Relaxed structures from a DFT study of these cases:
- HfCl4 adsorbed on a full inhibitor layer of CF3COOH (bound by CF3COOH → C2O2F3* + ½ H2; 6.1 per nm²) on bare Cu(111)
- the reaction [C2F3O2]* + HfCl4 → Cl* + [C2F3O2]HfCl3* at a full inhibitor layer of CF3COOH (bound by CF3COOH → C2O2F3* + ½ H2; 6.1 per nm²) on bare Cu(111)
- the reaction HfCl4 → HfCl3* + Cl* at a full inhibitor layer of CF3COOH (bound by CF3COOH → C2O2F3* + ½ H2; 6.1 per nm²) on bare Cu(111)
- HfCl4 adsorbed on a full inhibitor layer of CF3COOH (bound by CF3COOH → C2O2F3* + ½ H2; 6.1 per nm²), less one molecule per cell, on bare Cu(111)
- the reaction HfCl4 → HfCl3* + Cl* at a full inhibitor layer of CF3COOH (bound by CF3COOH → C2O2F3* + ½ H2; 6.1 per nm²), less one molecule per cell, on bare Cu(111)
- the reaction [C2F3O2]* + HfCl4 → Cl* + [C2F3O2]HfCl3* at a full inhibitor layer of CF3COOH (bound by CF3COOH → C2O2F3* + ½ H2; 6.1 per nm²), less one molecule per cell, on bare Cu(111)

They can include metastable forms and reference structures, such as a clean host or a free molecule. Learned potentials proposed many of the starting structures, and made any amorphous part.

A slab (C16Cl4Cu108F24HfO16), relaxed in r2SCAN+rVV10 with the first 54 atoms held:
169
Lattice="13.0813 0 0 -6.5407 11.3288 0 0 0 30" pbc="T T F"
Cu 2.907 0 6
Cu 7.267 0 6
Cu 11.628 0 6
Cu 0.727 1.259 6
Cu 5.087 1.259 6
Cu 9.448 1.259 6
Cu -1.454 2.518 6
Cu 2.907 2.518 6
Cu 7.267 2.518 6
Cu 0.727 3.776 6
Cu 5.087 3.776 6
Cu 9.448 3.776 6
Cu -1.454 5.035 6
Cu 2.907 5.035 6
Cu 7.267 5.035 6
Cu -3.634 6.294 6
Cu 0.727 6.294 6
Cu 5.087 6.294 6
Cu -1.454 7.553 6
Cu 2.907 7.553 6
Cu 7.267 7.553 6
Cu -3.634 8.811 6
Cu 0.727 8.811 6
Cu 5.087 8.811 6
Cu -5.814 10.07 6
Cu -1.453 10.07 6
Cu 2.907 10.07 6
Cu 1.454 0 8.056
Cu 5.814 0 8.056
Cu 10.174 0 8.056
Cu -0.727 1.259 8.056
Cu 3.634 1.259 8.056
Cu 7.994 1.259 8.056
Cu 1.454 2.518 8.056
Cu 5.814 2.518 8.056
Cu 10.174 2.518 8.056
Cu -0.727 3.776 8.056
Cu 3.634 3.776 8.056
Cu 7.994 3.776 8.056
Cu -2.907 5.035 8.056
Cu 1.454 5.035 8.056
Cu 5.814 5.035 8.056
Cu -0.727 6.294 8.056
Cu 3.634 6.294 8.056
Cu 7.994 6.294 8.056
Cu -2.907 7.553 8.056
Cu 1.454 7.553 8.056
Cu 5.814 7.553 8.056
Cu -5.087 8.811 8.056
Cu -0.727 8.811 8.056
Cu 3.634 8.811 8.056
Cu -2.907 10.07 8.056
Cu 1.454 10.07 8.056
Cu 5.814 10.07 8.056
Cu 6.523 6.257 10.03
Cu -0.003 0.009 10.095
Cu 6.533 1.238 10.148
Cu 10.87 1.241 10.074
Cu 0.01 2.504 10.131
Cu 4.33 2.468 10.105
Cu 6.536 3.731 10.083
Cu 2.165 3.756 10.147
Cu 10.869 3.754 10.107
Cu 0.012 5.02 10.138
Cu 4.336 5.013 10.073
Cu 8.725 5.013 10.113
Cu -2.175 6.252 10.09
Cu 0.015 7.528 10.101
Cu 4.335 7.531 10.137
Cu 8.731 7.528 10.062
Cu -2.193 8.787 10.071
Cu 6.497 8.798 10.058
Cu 4.33 10.034 10.11
Cu -4.37 10.054 10.069
Cu 0.008 10.059 10.116
Cu -2.204 11.311 10.091
Cu 2.152 1.24 10.185
Cu 8.703 2.491 10.159
Cu 2.173 6.282 10.176
Cu 2.171 8.794 10.185
Cu 2.16 11.31 10.156
Cu 5.065 3.722 12.032
Cu 7.252 5.012 12.042
Cu -1.471 7.529 12.046
Cu 7.253 7.542 11.977
Cu 5.091 11.304 12.05
Cu 5.041 1.194 12.144
Cu 11.61 2.475 12.058
Cu -1.471 5.006 12.108
Cu 5.094 6.247 12.07
Cu 9.439 6.305 12.123
Cu -3.678 8.776 12.121
Cu -1.492 10.02 12.055
Cu 7.225 10.024 12.065
Cu -3.693 11.273 12.147
Cu 9.474 1.26 12.168
Cu 2.885 2.459 12.202
Cu 7.212 2.512 12.209
Cu 0.712 3.732 12.191
Cu 9.414 3.772 12.209
Cu 2.932 5.01 12.152
Cu 0.73 6.295 12.208
Cu 0.691 8.809 12.169
Cu 5.125 8.792 12.187
Cu 2.936 10.062 12.207
Cu 0.721 11.316 12.208
Cu 0.668 1.185 12.313
Cu 2.953 7.552 12.257
O -1.509 4.749 14.018
Cl 6.467 5.979 14.023
O 5.013 0.814 14.052
O 9.76 1.226 14.124
O 9.06 3.893 14.148
O 3.327 4.864 14.055
O 0.186 8.72 14.077
O 7.121 0.064 14.202
O 3.045 2.633 14.153
O 7.069 2.86 14.178
O 0.506 3.773 14.154
O 0.631 6.523 14.183
Cl -3.488 9.931 14.174
O 3.188 10.308 14.157
Cl -3.544 6.841 14.335
O 3.237 7.616 14.276
O 0.628 1.116 14.404
O 5.316 8.432 14.382
C -0.553 4.224 14.632
C 9.759 0.11 14.687
C 6.017 0.395 14.676
C 8.043 3.447 14.713
C 3.219 3.76 14.651
C 0.346 7.63 14.681
Hf 7.501 8.357 14.66
O 6.878 10.284 14.828
C 4.241 7.951 14.895
C 0.617 0.157 15.163
C -0.802 4.033 16.141
C 9.915 0.127 16.22
C 5.772 0.214 16.194
C 7.946 3.711 16.245
C 3.423 3.857 16.177
C 0.096 7.686 16.206
F -1.439 2.856 16.288
F 4.745 3.938 16.408
F -1.23 7.727 16.418
C 4.287 7.751 16.431
F -1.488 10.42 16.372
F 11.239 0.122 16.494
F 7.31 4.875 16.468
F -1.579 4.992 16.633
F 2.354 0.16 16.725
C 1.024 0.327 16.658
F 5.067 1.225 16.689
F 2.847 4.956 16.663
F 4.989 6.635 16.68
F 0.643 8.775 16.736
F 9.394 1.212 16.767
F 2.945 2.807 16.824
F 9.146 3.805 16.798
F 0.325 3.995 16.838
F 0.589 6.62 16.824
F 2.833 10.383 16.781
F 6.903 0.099 16.877
F 7.254 2.754 16.855
F 3.081 7.631 16.95
Cl 7.883 7.926 16.882
F 4.92 8.768 17.018
F 0.708 1.517 17.122
F -6.086 10.733 17.429

A slab (C16Cl4Cu108F24HfO16), relaxed in r2SCAN+rVV10 with the first 54 atoms held:
169
Lattice="13.0813 0 0 -6.5407 11.3288 0 0 0 30" pbc="T T F"
Cu 2.907 0 6
Cu 7.267 0 6
Cu 11.628 0 6
Cu 0.727 1.259 6
Cu 5.087 1.259 6
Cu 9.448 1.259 6
Cu -1.454 2.518 6
Cu 2.907 2.518 6
Cu 7.267 2.518 6
Cu 0.727 3.776 6
Cu 5.087 3.776 6
Cu 9.448 3.776 6
Cu -1.454 5.035 6
Cu 2.907 5.035 6
Cu 7.267 5.035 6
Cu -3.634 6.294 6
Cu 0.727 6.294 6
Cu 5.087 6.294 6
Cu -1.454 7.553 6
Cu 2.907 7.553 6
Cu 7.267 7.553 6
Cu -3.634 8.811 6
Cu 0.727 8.811 6
Cu 5.087 8.811 6
Cu -5.814 10.07 6
Cu -1.453 10.07 6
Cu 2.907 10.07 6
Cu 1.454 0 8.056
Cu 5.814 0 8.056
Cu 10.174 0 8.056
Cu -0.727 1.259 8.056
Cu 3.634 1.259 8.056
Cu 7.994 1.259 8.056
Cu 1.454 2.518 8.056
Cu 5.814 2.518 8.056
Cu 10.174 2.518 8.056
Cu -0.727 3.776 8.056
Cu 3.634 3.776 8.056
Cu 7.994 3.776 8.056
Cu -2.907 5.035 8.056
Cu 1.454 5.035 8.056
Cu 5.814 5.035 8.056
Cu -0.727 6.294 8.056
Cu 3.634 6.294 8.056
Cu 7.994 6.294 8.056
Cu -2.907 7.553 8.056
Cu 1.454 7.553 8.056
Cu 5.814 7.553 8.056
Cu -5.087 8.811 8.056
Cu -0.727 8.811 8.056
Cu 3.634 8.811 8.056
Cu -2.907 10.07 8.056
Cu 1.454 10.07 8.056
Cu 5.814 10.07 8.056
Cu -0.003 0.017 10.098
Cu 10.87 1.244 10.078
Cu 0.008 2.509 10.137
Cu 4.336 2.488 10.133
Cu 6.536 3.72 10.102
Cu 2.154 3.756 10.149
Cu 10.873 3.769 10.114
Cu 0.005 5.026 10.145
Cu 4.326 5 10.086
Cu 8.718 5.002 10.117
Cu -2.176 6.286 10.109
Cu 6.537 6.255 10.051
Cu -4.354 7.54 10.061
Cu -0.004 7.525 10.087
Cu 4.34 7.52 10.113
Cu -2.194 8.79 10.079
Cu 2.205 8.789 10.138
Cu 6.522 8.795 10.05
Cu -4.373 10.063 10.063
Cu 0.004 10.065 10.082
Cu 4.335 10.051 10.093
Cu -2.21 11.32 10.082
Cu 2.147 1.249 10.175
Cu 6.535 1.232 10.154
Cu 8.708 2.489 10.162
Cu 2.169 6.285 10.165
Cu 2.158 11.307 10.17
Cu 7.259 7.566 12.025
Cu -1.457 10.048 12.03
Cu 5.044 1.191 12.14
Cu 11.601 2.474 12.059
Cu 5.055 3.695 12.098
Cu -1.505 5.044 12.11
Cu 2.866 5.013 12.145
Cu 7.282 5.018 12.074
Cu 5.083 6.3 12.058
Cu 9.417 6.319 12.089
Cu -1.47 7.594 12.118
Cu -3.67 8.822 12.099
Cu 0.759 8.804 12.05
Cu 5.141 8.789 12.105
Cu 7.224 10.031 12.068
Cu -3.692 11.288 12.132
Cu 5.097 11.292 12.063
Cu 9.486 1.217 12.177
Cu 7.258 2.437 12.209
Cu 2.852 2.467 12.204
Cu 9.428 3.748 12.228
Cu 0.649 3.752 12.216
Cu 0.718 6.337 12.194
Cu 2.961 10.024 12.22
Cu 0.723 11.242 12.245
Cu 0.658 1.195 12.327
Cu 2.964 7.551 12.268
Cl 5.768 5.042 13.824
O 4.992 0.824 14.041
O -1.223 8.045 14.038
O 9.802 1.113 14.127
O 2.82 4.89 14.085
O -1.588 5.049 14.051
O 0.636 6.781 14.129
O 7.268 2.527 14.209
O 2.978 2.648 14.152
O 0.256 3.774 14.166
O 9.096 3.823 14.187
Cl -3.67 9.986 14.24
O 3.202 10.195 14.204
O 0.402 11.052 14.242
Cl 8.844 6.674 14.279
O 3.312 7.519 14.325
O 0.567 1.166 14.471
C -0.277 7.47 14.63
O 5.482 7.97 14.606
C 9.751 0.008 14.712
C 5.903 0.26 14.69
C 8.116 3.278 14.739
C 2.943 3.788 14.662
C -0.737 4.354 14.65
Hf 7.397 8.574 14.84
C 4.281 7.726 15.026
O 6.551 10.399 14.983
C 0.416 0.259 15.27
C -1.015 4.114 16.147
C 5.606 0.181 16.211
F -1.634 2.923 16.247
C 7.871 3.671 16.229
C 3.193 3.882 16.184
C -0.208 7.682 16.159
C 9.755 0.089 16.253
F 7.286 4.886 16.268
F 4.523 3.944 16.381
F 0.485 8.804 16.396
F -1.696 10.425 16.441
F 4.921 1.244 16.615
C 4.199 7.672 16.571
F 11.031 0.18 16.677
F 9.118 1.173 16.677
F 2.648 4.984 16.693
F -1.811 5.05 16.653
F -1.424 7.805 16.687
F 2.145 0.257 16.835
C 0.815 0.437 16.769
F 2.728 2.832 16.842
F 7.056 2.816 16.834
F 0.419 6.675 16.759
F 2.665 10.348 16.807
F 6.711 0.077 16.938
F 8.999 3.76 16.92
F 0.101 4.071 16.863
F 4.877 6.598 16.992
F 2.96 7.618 17.008
Cl 7.933 8.135 17.03
F 4.801 8.757 17.079
F 0.504 1.629 17.23
F 6.784 10.851 17.547

A slab (C16Cl4Cu108F24HfO16), relaxed in r2SCAN+rVV10 with the first 54 atoms held:
169
Lattice="13.0813 0 0 -6.5407 11.3288 0 0 0 30" pbc="T T F"
Cu 2.907 0 6
Cu 7.267 0 6
Cu 11.628 0 6
Cu 0.727 1.259 6
Cu 5.087 1.259 6
Cu 9.448 1.259 6
Cu -1.454 2.518 6
Cu 2.907 2.518 6
Cu 7.267 2.518 6
Cu 0.727 3.776 6
Cu 5.087 3.776 6
Cu 9.448 3.776 6
Cu -1.454 5.035 6
Cu 2.907 5.035 6
Cu 7.267 5.035 6
Cu -3.634 6.294 6
Cu 0.727 6.294 6
Cu 5.087 6.294 6
Cu -1.454 7.553 6
Cu 2.907 7.553 6
Cu 7.267 7.553 6
Cu -3.634 8.811 6
Cu 0.727 8.811 6
Cu 5.087 8.811 6
Cu -5.814 10.07 6
Cu -1.453 10.07 6
Cu 2.907 10.07 6
Cu 1.454 0 8.056
Cu 5.814 0 8.056
Cu 10.174 0 8.056
Cu -0.727 1.259 8.056
Cu 3.634 1.259 8.056
Cu 7.994 1.259 8.056
Cu 1.454 2.518 8.056
Cu 5.814 2.518 8.056
Cu 10.174 2.518 8.056
Cu -0.727 3.776 8.056
Cu 3.634 3.776 8.056
Cu 7.994 3.776 8.056
Cu -2.907 5.035 8.056
Cu 1.454 5.035 8.056
Cu 5.814 5.035 8.056
Cu -0.727 6.294 8.056
Cu 3.634 6.294 8.056
Cu 7.994 6.294 8.056
Cu -2.907 7.553 8.056
Cu 1.454 7.553 8.056
Cu 5.814 7.553 8.056
Cu -5.087 8.811 8.056
Cu -0.727 8.811 8.056
Cu 3.634 8.811 8.056
Cu -2.907 10.07 8.056
Cu 1.454 10.07 8.056
Cu 5.814 10.07 8.056
Cu 8.685 0.001 10.104
Cu 10.885 1.237 10.135
Cu 2.16 1.269 10.126
Cu -0.017 2.499 10.13
Cu 6.538 3.735 10.109
Cu 10.879 3.744 10.129
Cu 2.169 3.76 10.134
Cu -0.003 5.029 10.082
Cu 4.34 5.006 10.091
Cu 8.716 5.005 10.121
Cu -2.187 6.268 10.12
Cu 2.186 6.265 10.086
Cu 6.542 6.271 10.055
Cu -0.019 7.54 10.073
Cu 4.371 7.547 10.091
Cu 8.722 7.535 10.085
Cu -2.188 8.778 10.088
Cu 2.166 8.794 10.057
Cu 6.516 8.82 10.13
Cu -4.385 10.061 10.084
Cu 0 10.054 10.107
Cu 4.37 10.06 10.105
Cu -2.182 11.324 10.081
Cu 13.067 -0.001 10.151
Cu 6.532 1.246 10.165
Cu 4.352 2.496 10.151
Cu 8.708 2.492 10.154
Cu 2.888 10.022 12.03
Cu 0.695 3.794 12.119
Cu 5.068 3.752 12.126
Cu -1.451 5.026 12.109
Cu 7.279 5.047 12.081
Cu 0.753 6.316 12.068
Cu 5.07 6.325 12.052
Cu 9.433 6.299 12.135
Cu -1.449 7.516 12.139
Cu 2.929 7.56 12.056
Cu 7.271 7.568 12.064
Cu -3.653 8.804 12.103
Cu 0.751 8.779 12.1
Cu -1.468 10.023 12.054
Cu -3.645 11.319 12.052
Cu 0.727 1.237 12.194
Cu 5.043 1.223 12.191
Cu 9.405 1.18 12.154
Cu 2.875 2.532 12.2
Cu 7.24 2.479 12.218
Cu 11.596 2.454 12.153
Cu 9.433 3.756 12.189
Cu 2.874 5.069 12.172
Cu 5.08 8.772 12.241
Cu 7.271 10.037 12.195
Cu 0.687 11.24 12.215
Cu 5.072 11.253 12.181
O -0.304 4.536 13.878
Cl 5.798 5.193 13.862
O 1.082 7.673 13.877
O 9.409 0.864 14.093
O 5.09 1.04 14.149
O 2.992 2.816 14.147
O -1.122 7.377 14.125
O -1.434 2.622 14.156
O 7.279 2.656 14.219
O 9.228 3.76 14.162
O 2.772 5.055 14.174
Cl -2.816 9.714 14.233
O 0.314 10.972 14.167
O 4.845 11.126 14.163
O 0.816 1.222 14.255
O 4.499 8.329 14.27
O -5.59 10.325 14.414
Cl 9.163 6.491 14.471
C -0.877 3.638 14.578
C 0.023 7.56 14.564
C 5.956 0.335 14.707
C 10.361 0.308 14.671
C 8.209 3.31 14.733
C 2.97 3.937 14.703
C 0.939 0.19 14.891
C 5.201 8.036 15.224
O 6.484 7.956 15.226
Hf -4.715 8.559 15.271
C -0.838 3.889 16.095
C 0.191 7.675 16.095
C 10.21 0.166 16.196
C 8.042 3.706 16.229
C 3.337 3.913 16.209
C 5.859 0.238 16.254
F 4.675 3.896 16.313
F 7.348 4.861 16.304
C 1.209 0.241 16.409
F -1.442 5.047 16.375
F 0.874 8.78 16.391
F 3.009 10.357 16.45
F 0.437 3.969 16.496
F 2.535 0.194 16.599
F 0.865 6.621 16.558
F 3.304 7.65 16.6
C 4.617 7.708 16.617
F -1.346 10.442 16.594
F 9.535 1.178 16.725
F -0.989 7.726 16.708
F 11.4 0.094 16.801
F 7.062 0.174 16.812
F 5.191 1.262 16.767
F 2.868 2.82 16.81
F -1.428 2.917 16.777
F 9.217 3.916 16.816
F 7.372 2.794 16.916
F 2.883 4.978 16.858
F 0.704 1.279 17.018
F 5.117 6.544 17.038
F -5.838 10.433 16.964
Cl -3.983 8.204 17.415
F 5.012 8.659 17.478

A slab (C16Cu108F24O16), relaxed in r2SCAN+rVV10 with the first 54 atoms held:
164
Lattice="13.0813 0 0 -6.5407 11.3288 0 0 0 25" pbc="T T F"
Cu 2.907 0 6
Cu 7.267 0 6
Cu 11.628 0 6
Cu 0.727 1.259 6
Cu 5.087 1.259 6
Cu 9.448 1.259 6
Cu -1.454 2.518 6
Cu 2.907 2.518 6
Cu 7.267 2.518 6
Cu 0.727 3.776 6
Cu 5.087 3.776 6
Cu 9.448 3.776 6
Cu -1.454 5.035 6
Cu 2.907 5.035 6
Cu 7.267 5.035 6
Cu -3.634 6.294 6
Cu 0.727 6.294 6
Cu 5.087 6.294 6
Cu -1.454 7.553 6
Cu 2.907 7.553 6
Cu 7.267 7.553 6
Cu -3.634 8.811 6
Cu 0.727 8.811 6
Cu 5.087 8.811 6
Cu -5.814 10.07 6
Cu -1.453 10.07 6
Cu 2.907 10.07 6
Cu 1.454 0 8.056
Cu 5.814 0 8.056
Cu 10.174 0 8.056
Cu -0.727 1.259 8.056
Cu 3.634 1.259 8.056
Cu 7.994 1.259 8.056
Cu 1.454 2.518 8.056
Cu 5.814 2.518 8.056
Cu 10.174 2.518 8.056
Cu -0.727 3.776 8.056
Cu 3.634 3.776 8.056
Cu 7.994 3.776 8.056
Cu -2.907 5.035 8.056
Cu 1.454 5.035 8.056
Cu 5.814 5.035 8.056
Cu -0.727 6.294 8.056
Cu 3.634 6.294 8.056
Cu 7.994 6.294 8.056
Cu -2.907 7.553 8.056
Cu 1.454 7.553 8.056
Cu 5.814 7.553 8.056
Cu -5.087 8.811 8.056
Cu -0.727 8.811 8.056
Cu 3.634 8.811 8.056
Cu -2.907 10.07 8.056
Cu 1.454 10.07 8.056
Cu 5.814 10.07 8.056
Cu 8.694 0.012 10.107
Cu 10.888 1.245 10.138
Cu 2.156 1.268 10.126
Cu -0.015 2.493 10.141
Cu 4.338 2.473 10.128
Cu 6.543 3.737 10.079
Cu 2.168 3.761 10.138
Cu 10.893 3.751 10.13
Cu 0 5.031 10.091
Cu 4.34 5.009 10.069
Cu 8.729 5.003 10.076
Cu -2.176 6.277 10.128
Cu 2.178 6.264 10.1
Cu 6.545 6.287 10.078
Cu -0.035 7.539 10.093
Cu 4.356 7.54 10.059
Cu 8.675 7.535 10.123
Cu -2.194 8.779 10.095
Cu 2.165 8.793 10.07
Cu 6.541 8.799 10.145
Cu -4.386 10.06 10.08
Cu 0 10.054 10.095
Cu 4.37 10.059 10.081
Cu -2.181 11.326 10.082
Cu 6.53 11.314 10.144
Cu 6.532 1.255 10.167
Cu 8.717 2.497 10.162
Cu 7.249 5.02 12.045
Cu 5.098 6.242 12.031
Cu 2.876 10.039 12.03
Cu 0.719 3.815 12.127
Cu 5.093 3.765 12.051
Cu -1.44 5.063 12.136
Cu 0.749 6.324 12.091
Cu 9.425 6.291 12.094
Cu 2.942 7.555 12.069
Cu -3.659 8.782 12.1
Cu 0.723 8.793 12.1
Cu 5.068 8.773 12.095
Cu -1.502 10.033 12.059
Cu -3.627 11.289 12.056
Cu 5.059 11.27 12.142
Cu 0.727 1.234 12.187
Cu 5.04 1.228 12.211
Cu 9.392 1.218 12.194
Cu 2.884 2.53 12.2
Cu 7.227 2.532 12.222
Cu 11.595 2.485 12.166
Cu 9.441 3.815 12.159
Cu 2.935 5.068 12.172
Cu -1.524 7.56 12.229
Cu 7.292 10.01 12.176
Cu 0.687 11.263 12.172
Cu 7.255 7.477 12.286
O 0.972 7.565 13.799
O -0.247 4.55 13.891
O 4.658 8.29 13.946
O 0.901 1.017 14.131
O 2.966 2.827 14.139
O 9.244 4.047 14.099
O 3.235 5.061 14.134
O -5.478 10.1 14.118
O 0.358 10.923 14.093
O 4.822 11.103 14.069
O 5.118 0.97 14.167
O 9.454 0.958 14.154
O -1.373 2.633 14.159
O 7.309 2.897 14.176
O 6.605 7.196 14.212
O -1.226 7.601 14.247
C -0.762 3.613 14.592
C -0.036 7.58 14.587
C 5.526 7.675 14.622
C 6.004 0.256 14.681
C 10.405 0.322 14.66
C 8.27 3.516 14.686
C 3.216 3.926 14.677
C -5.448 11.232 14.664
F 2.912 0.005 16.09
C -0.568 3.76 16.114
F 5.02 3.836 16.131
C 0.353 7.578 16.084
C 5.172 7.566 16.128
C -4.972 11.258 16.133
C 5.971 0.084 16.218
C 10.378 0.101 16.188
C 8.234 3.748 16.214
C 3.673 3.865 16.154
F 1.101 6.501 16.338
F 3.853 7.528 16.292
F 1.087 8.661 16.344
F 0.743 3.809 16.384
F 7.691 4.951 16.432
F 3.231 10.26 16.428
F -1.13 4.9 16.523
F -1.189 10.247 16.483
F 7.201 0.027 16.718
F 11.615 0.04 16.682
F 9.463 3.753 16.727
F 5.709 6.491 16.687
F 5.647 8.651 16.748
F 1.108 0.985 16.791
F 5.31 1.06 16.818
F 9.716 1.063 16.818
F -1.099 2.75 16.781
F 3.238 2.775 16.767
F 7.51 2.829 16.84
F 3.287 4.931 16.844
F -5.303 10.156 16.792
F -0.71 7.569 16.873

A slab (C16Cl4Cu108F24HfO16), relaxed in r2SCAN+rVV10 with the first 54 atoms held:
169
Lattice="13.0813 0 0 -6.5407 11.3288 0 0 0 30" pbc="T T F"
Cu 2.907 0 6
Cu 7.267 0 6
Cu 11.628 0 6
Cu 0.727 1.259 6
Cu 5.087 1.259 6
Cu 9.448 1.259 6
Cu -1.454 2.518 6
Cu 2.907 2.518 6
Cu 7.267 2.518 6
Cu 0.727 3.776 6
Cu 5.087 3.776 6
Cu 9.448 3.776 6
Cu -1.454 5.035 6
Cu 2.907 5.035 6
Cu 7.267 5.035 6
Cu -3.634 6.294 6
Cu 0.727 6.294 6
Cu 5.087 6.294 6
Cu -1.454 7.553 6
Cu 2.907 7.553 6
Cu 7.267 7.553 6
Cu -3.634 8.811 6
Cu 0.727 8.811 6
Cu 5.087 8.811 6
Cu -5.814 10.07 6
Cu -1.453 10.07 6
Cu 2.907 10.07 6
Cu 1.454 0 8.056
Cu 5.814 0 8.056
Cu 10.174 0 8.056
Cu -0.727 1.259 8.056
Cu 3.634 1.259 8.056
Cu 7.994 1.259 8.056
Cu 1.454 2.518 8.056
Cu 5.814 2.518 8.056
Cu 10.174 2.518 8.056
Cu -0.727 3.776 8.056
Cu 3.634 3.776 8.056
Cu 7.994 3.776 8.056
Cu -2.907 5.035 8.056
Cu 1.454 5.035 8.056
Cu 5.814 5.035 8.056
Cu -0.727 6.294 8.056
Cu 3.634 6.294 8.056
Cu 7.994 6.294 8.056
Cu -2.907 7.553 8.056
Cu 1.454 7.553 8.056
Cu 5.814 7.553 8.056
Cu -5.087 8.811 8.056
Cu -0.727 8.811 8.056
Cu 3.634 8.811 8.056
Cu -2.907 10.07 8.056
Cu 1.454 10.07 8.056
Cu 5.814 10.07 8.056
Cu 2.188 1.245 10.114
Cu 6.542 1.26 10.088
Cu -0.019 2.513 10.093
Cu 4.333 2.505 10.08
Cu 8.699 2.467 10.12
Cu 2.168 3.76 10.149
Cu 6.548 3.759 10.104
Cu 10.884 3.754 10.069
Cu 0.007 5.017 10.144
Cu 4.327 5.023 10.075
Cu 8.698 5.034 10.1
Cu -2.179 6.26 10.096
Cu 6.53 6.263 10.08
Cu -0.002 7.522 10.13
Cu 8.713 7.536 10.076
Cu 4.33 7.559 10.1
Cu -2.182 8.788 10.088
Cu 6.514 8.811 10.095
Cu -4.366 10.041 10.111
Cu 0 10.036 10.092
Cu -2.194 11.306 10.071
Cu 2.196 11.303 10.116
Cu 6.516 11.305 10.095
Cu 10.896 1.239 10.167
Cu 2.176 6.284 10.186
Cu 2.177 8.801 10.174
Cu 4.349 10.066 10.181
Cu 5.093 1.244 12.046
Cu 0.733 1.251 12.045
Cu 5.074 3.762 12.045
Cu 9.382 3.762 12.037
Cu 5.083 6.267 12.038
Cu 7.244 7.531 12.047
Cu 7.233 0.001 12.058
Cu 11.592 2.53 12.139
Cu -1.505 4.997 12.113
Cu 9.396 6.232 12.122
Cu -1.474 7.518 12.116
Cu -3.652 8.764 12.122
Cu -5.792 10.04 12.114
Cu -1.465 10.073 12.082
Cu -3.644 11.296 12.131
Cu 11.669 0.021 12.243
Cu 9.41 1.286 12.209
Cu 2.944 2.442 12.207
Cu 7.2 2.505 12.227
Cu 0.756 3.708 12.17
Cu 2.938 5.002 12.199
Cu 7.221 5.047 12.184
Cu 0.696 6.245 12.214
Cu 2.905 7.545 12.224
Cu 0.675 8.815 12.162
Cu 5.094 8.787 12.154
Cu 2.874 10.105 12.233
O -1.636 3.848 13.889
Cl -2.964 7.403 13.963
O -5.589 10.229 14.049
O -2.576 10.814 13.978
O 3.295 4.772 14.127
O 5.224 8.457 14.086
O 0.35 8.671 14.104
O 12.165 0.15 14.222
O 9.448 1.269 14.193
O 3.221 2.522 14.188
O 7.026 2.788 14.202
O 0.566 3.539 14.17
O 7.381 5.012 14.155
O 0.495 6.42 14.219
O 3.163 7.56 14.201
O 2.794 10.352 14.198
C -0.577 3.776 14.588
C 9.419 0.147 14.743
C 3.286 3.661 14.704
C 7.317 3.891 14.716
C 0.427 7.569 14.693
C 4.255 7.925 14.682
C 6.646 10.912 14.67
F -0.066 11.312 14.98
C -2.318 10.603 15.168
C 5.417 0.042 15.767
F 5.126 1.292 16.035
O -2.912 9.827 15.963
F 1.517 0.704 16.136
C -0.766 4.011 16.102
C -6.05 11.157 16.145
C 3.464 3.74 16.241
C 7.772 3.883 16.196
F 9.111 3.983 16.197
F 5.126 6.373 16.171
C 4.536 7.578 16.159
C 0.366 7.721 16.228
C 9.477 0.116 16.295
F -1.432 5.158 16.299
F 4.786 3.773 16.507
F -1.019 7.953 16.51
F -1.47 3.019 16.632
F 1.008 8.785 16.647
F 0.401 4.072 16.73
F 2.918 4.843 16.737
F 5.375 8.441 16.726
F -5.634 10.036 16.733
F 3.629 10.377 16.703
F 8.245 0.016 16.817
F 10.03 1.206 16.793
F 7.437 2.754 16.817
F 12.591 0.351 16.864
F 2.947 2.69 16.869
F 7.281 4.911 16.879
F 0.72 6.674 16.915
F 3.426 7.519 16.887
F -0.803 10.768 16.978
Hf -2.474 9.241 17.935
Cl -3.885 7.442 18.083
Cl -3.516 10.998 18.977
Cl -0.752 8.815 19.429
